Relaxed point defects in Al2Te2Se (Cmc21)

Each is one defect in a periodic cell, named by the atoms that it adds and removes. Nearby atoms may have rearranged, and its site needn't be the most stable one. Unless it was free, the lattice is the bulk crystal's, which may come from another functional.

Zn in place of one Al atom (Al35Se18Te36Zn, charge +1), relaxed in r2SCAN+rVV10:
90
Lattice="-12.3915 0 0 -6.1957 -10.7558 0 0 0 20.1289" pbc="T T T"
Al -6.225 -0.145 0.05
Al -12.381 -3.903 0.142
Al -8.235 -3.911 0.128
Al -2.056 -0.133 0.083
Al -4.113 -3.836 0.154
Te -14.486 -7.176 2.42
Te -10.314 -7.22 2.422
Te -6.132 -7.178 2.393
Se -12.417 -3.665 2.487
Se -8.215 -3.679 2.474
Se -4.122 -3.558 2.496
Te -10.27 -0.393 2.483
Te -6.187 -0.197 2.732
Te -1.976 -0.17 2.772
Al -12.376 -5.814 3.341
Al -8.249 -5.828 3.331
Al -4.13 -5.707 3.338
Al -14.563 -9.593 3.408
Al -5.972 -9.577 3.431
Al -10.298 -9.538 3.665
Te -10.305 -2.707 5.701
Se -17.736 -9.72 5.827
Se -15.252 -9.69 5.828
Te -6.225 -2.394 5.79
Te -2.032 -2.366 5.779
Te -8.18 -6.242 5.94
Se -10.459 -9.543 5.993
Te -12.446 -6.187 5.952
Te -4.119 -6.001 5.961
Zn -12.227 -1.249 6.719
Al -8.42 -1.24 6.701
Al -4.109 -1.023 6.698
Al -10.291 -4.994 7.007
Al -6.231 -4.781 7.017
Al -14.424 -4.716 7.012
Te -12.421 -8.202 9.131
Te -8.244 -8.227 9.114
Te -16.526 -8.147 9.162
Se -10.352 -4.738 9.302
Se -6.272 -4.654 9.328
Se -14.477 -4.649 9.332
Te -12.326 -1.273 9.34
Te -8.283 -1.252 9.33
Te -4.11 -1.294 9.329
Al -12.371 -10.596 10.13
Al -8.21 -10.624 10.128
Al -16.54 -10.546 10.176
Al -10.321 -6.904 10.218
Al -14.454 -6.822 10.25
Al -6.228 -6.834 10.235
Te -12.411 -3.514 12.503
Te -8.295 -3.514 12.509
Te -4.153 -3.509 12.519
Se -14.433 -7.074 12.581
Se -10.301 -7.121 12.551
Se -6.198 -7.077 12.568
Te -16.554 -10.476 12.805
Te -12.433 -10.512 12.763
Te -8.289 -10.517 12.762
Al -10.353 -4.957 13.372
Al -14.472 -4.913 13.412
Al -6.218 -4.918 13.401
Al -12.414 -1.16 13.703
Al -8.303 -1.16 13.704
Al -4.162 -1.152 13.708
Te -12.382 -8.29 15.835
Te -8.282 -8.295 15.83
Te -16.534 -8.264 15.855
Te -14.474 -4.608 16.044
Te -10.351 -4.644 15.998
Te -6.228 -4.615 16.032
Se -12.337 -1.189 16.034
Se -8.21 -1.184 16.034
Se -4.084 -1.193 16.039
Al -14.453 -9.704 16.671
Al -10.329 -9.726 16.724
Al -6.212 -9.711 16.677
Al -12.412 -5.938 17.064
Al -8.285 -5.943 17.055
Al -4.153 -5.909 17.082
Te -10.311 -2.635 19.107
Te -6.189 -2.535 19.177
Te -2.039 -2.518 19.196
Te -14.473 -9.452 19.33
Te -6.21 -9.45 19.337
Te -10.34 -9.464 19.398
Se -12.371 -6.081 19.388
Se -8.223 -6.09 19.377
Se -4.098 -6.017 19.406
Al -10.334 -0.199 19.975

Zn in place of one Al atom (Al83Se42Te84Zn, charge -1), relaxed in r2SCAN+rVV10:
210
Lattice="-14.4567 -10.7558 0 14.4567 -10.7558 0 0 0 20.1289" pbc="T T T"
Al -12.392 -10.923 0.043
Al -8.257 -10.926 0.037
Al -4.096 -10.902 0.021
Zn 0 -10.928 0.037
Al 4.095 -10.901 0.02
Al 8.256 -10.926 0.038
Al 12.392 -10.923 0.044
Al -2.014 -14.648 0.14
Al 2.015 -14.648 0.138
Al -6.169 -14.64 0.156
Al 6.169 -14.639 0.157
Al -4.138 -3.889 0.155
Al 0 -3.892 0.154
Al 4.138 -3.89 0.156
Te -4.133 -18.007 2.437
Te 0.002 -18.005 2.435
Te 4.138 -18.006 2.432
Te -2.056 -7.261 2.437
Te 2.063 -7.261 2.437
Te -6.185 -7.248 2.431
Te 6.192 -7.249 2.433
Se -6.188 -14.429 2.5
Se -2.062 -14.434 2.49
Se 2.077 -14.433 2.488
Se 6.203 -14.428 2.501
Se -4.125 -3.672 2.497
Se 0.008 -3.666 2.494
Se 4.142 -3.673 2.497
Te -12.387 -11.007 2.683
Te -8.25 -11.007 2.679
Te -4.112 -11.001 2.668
Te 0.001 -11.01 2.689
Te 4.114 -11 2.668
Te 8.251 -11.009 2.679
Te 12.389 -11.008 2.684
Al -6.197 -16.588 3.319
Al -2.062 -16.582 3.319
Al 2.074 -16.582 3.316
Al 6.209 -16.589 3.318
Al -4.109 -5.836 3.314
Al 0.006 -5.833 3.309
Al 4.122 -5.837 3.316
Al 0.002 -20.362 3.623
Al -10.313 -9.607 3.618
Al -6.168 -9.613 3.611
Al -2.017 -9.63 3.634
Al 2.022 -9.632 3.633
Al 6.173 -9.614 3.611
Al 10.316 -9.609 3.62
Te -8.257 -13.216 5.773
Te -4.125 -13.214 5.773
Te 0.002 -13.213 5.773
Te 4.128 -13.215 5.774
Te 8.261 -13.217 5.775
Te -2.064 -2.463 5.778
Te 2.067 -2.463 5.78
Se -6.2 -9.566 5.945
Se 6.223 -9.566 5.945
Te 0.003 -6.13 5.949
Se 0.01 -20.323 5.956
Te -6.19 -16.887 5.954
Te -2.059 -16.881 5.954
Te 2.07 -16.881 5.952
Te 6.2 -16.888 5.952
Se -10.316 -9.568 5.951
Se -2.103 -9.558 5.971
Se 2.124 -9.559 5.97
Se 10.338 -9.568 5.952
Te -4.127 -6.13 5.952
Te 4.134 -6.129 5.953
Al -10.319 -11.791 6.64
Al -6.188 -11.786 6.635
Al -2.057 -11.78 6.639
Al 2.065 -11.781 6.642
Al 6.194 -11.787 6.636
Al 10.328 -11.79 6.64
Al 0.003 -1.035 6.642
Al -4.126 -15.573 6.995
Al 0.005 -15.567 7.002
Al 4.134 -15.573 6.994
Al -6.193 -4.822 6.995
Al -2.061 -4.826 6.999
Al 2.066 -4.826 7.001
Al 6.2 -4.821 6.996
Te -2.07 -18.951 9.109
Te 2.061 -18.952 9.109
Te -8.265 -8.192 9.11
Te -4.134 -8.193 9.111
Te -0.006 -8.193 9.113
Te 4.125 -8.193 9.112
Te 8.256 -8.191 9.11
Se -4.12 -15.445 9.314
Se 0.011 -15.448 9.322
Se 4.14 -15.445 9.314
Te -10.325 -12.038 9.298
Te -6.195 -12.035 9.294
Te -2.066 -12.039 9.297
Te 2.059 -12.038 9.3
Te 6.19 -12.033 9.295
Te 10.321 -12.037 9.297
Se -6.188 -4.689 9.314
Se -2.058 -4.687 9.318
Se 2.077 -4.688 9.319
Se 6.209 -4.688 9.315
Te -0.003 -1.286 9.298
Al -12.393 -10.594 10.109
Al -8.261 -10.59 10.111
Al -4.129 -10.592 10.108
Al -0.004 -10.592 10.117
Al 4.123 -10.592 10.111
Al 8.256 -10.589 10.11
Al 12.387 -10.592 10.11
Al -4.133 -17.618 10.22
Al -0.003 -17.623 10.22
Al 4.127 -17.619 10.219
Al -6.196 -6.864 10.218
Al -2.068 -6.863 10.22
Al 2.06 -6.864 10.22
Al 6.19 -6.863 10.218
Te -6.198 -14.264 12.502
Te -2.063 -14.265 12.507
Te 2.056 -14.265 12.504
Te 6.19 -14.264 12.502
Te -4.135 -3.511 12.505
Te -0.004 -3.517 12.511
Te 4.125 -3.513 12.507
Se -0.011 -17.85 12.557
Se -4.142 -17.838 12.558
Se 4.119 -17.838 12.558
Se -6.206 -7.084 12.557
Se -2.077 -7.087 12.558
Se 2.054 -7.088 12.558
Se 6.184 -7.083 12.557
Te -12.395 -10.512 12.748
Te -8.261 -10.503 12.75
Te -4.129 -10.499 12.746
Te 4.125 -10.5 12.748
Te 8.256 -10.502 12.748
Te 12.388 -10.509 12.748
Te -0.002 -10.499 12.755
Al -4.133 -15.68 13.394
Al -0.007 -15.694 13.398
Al 4.118 -15.68 13.394
Al -6.207 -4.927 13.397
Al -2.075 -4.932 13.402
Al 2.059 -4.934 13.404
Al 6.192 -4.928 13.397
Al -10.327 -11.909 13.692
Al -6.193 -11.904 13.691
Al -2.067 -11.904 13.699
Al 2.06 -11.905 13.699
Al 6.187 -11.905 13.691
Al 10.318 -11.908 13.692
Al -0.006 -1.156 13.694
Te -2.066 -19.051 15.838
Te 2.059 -19.05 15.837
Te -8.271 -8.294 15.845
Te -4.141 -8.302 15.831
Te 4.133 -8.301 15.829
Te 8.264 -8.293 15.844
Te -0.005 -8.321 15.86
Te -4.131 -15.379 16.022
Te -0.006 -15.38 16.024
Te 4.12 -15.378 16.022
Se -10.342 -11.945 16.021
Se -6.216 -11.941 16.017
Se -2.084 -11.943 16.019
Se 2.062 -11.942 16.019
Se 6.19 -11.941 16.017
Se 10.316 -11.945 16.02
Te -6.203 -4.624 16.025
Te -2.072 -4.637 16.029
Te 2.059 -4.638 16.032
Te 6.191 -4.627 16.026
Se -0.012 -1.191 16.023
Al -0.005 -20.476 16.709
Al -10.336 -9.719 16.709
Al -6.201 -9.716 16.715
Al 6.189 -9.715 16.715
Al 10.324 -9.719 16.709
Al -2.085 -9.727 16.762
Al 2.072 -9.726 16.761
Al -6.195 -16.69 17.069
Al -2.066 -16.694 17.076
Al 2.056 -16.693 17.075
Al 6.185 -16.69 17.069
Al -4.142 -5.953 17.067
Al -0.007 -5.966 17.069
Al 4.13 -5.955 17.068
Te -8.252 -13.326 19.179
Te -4.113 -13.32 19.189
Te 0.001 -13.334 19.175
Te 4.116 -13.319 19.188
Te 8.254 -13.326 19.179
Te -2.064 -2.564 19.174
Te 2.067 -2.565 19.174
Te -0.001 -20.227 19.365
Se -6.222 -16.819 19.385
Se -2.124 -16.843 19.385
Se 2.102 -16.844 19.384
Se 6.199 -16.818 19.385
Te -10.326 -9.479 19.364
Te -6.201 -9.479 19.365
Te -2.069 -9.463 19.37
Te 2.067 -9.461 19.369
Te 6.199 -9.478 19.366
Te 10.325 -9.48 19.364
Se -4.143 -6.062 19.386
Se -0.013 -6.066 19.389
Se 4.118 -6.063 19.386
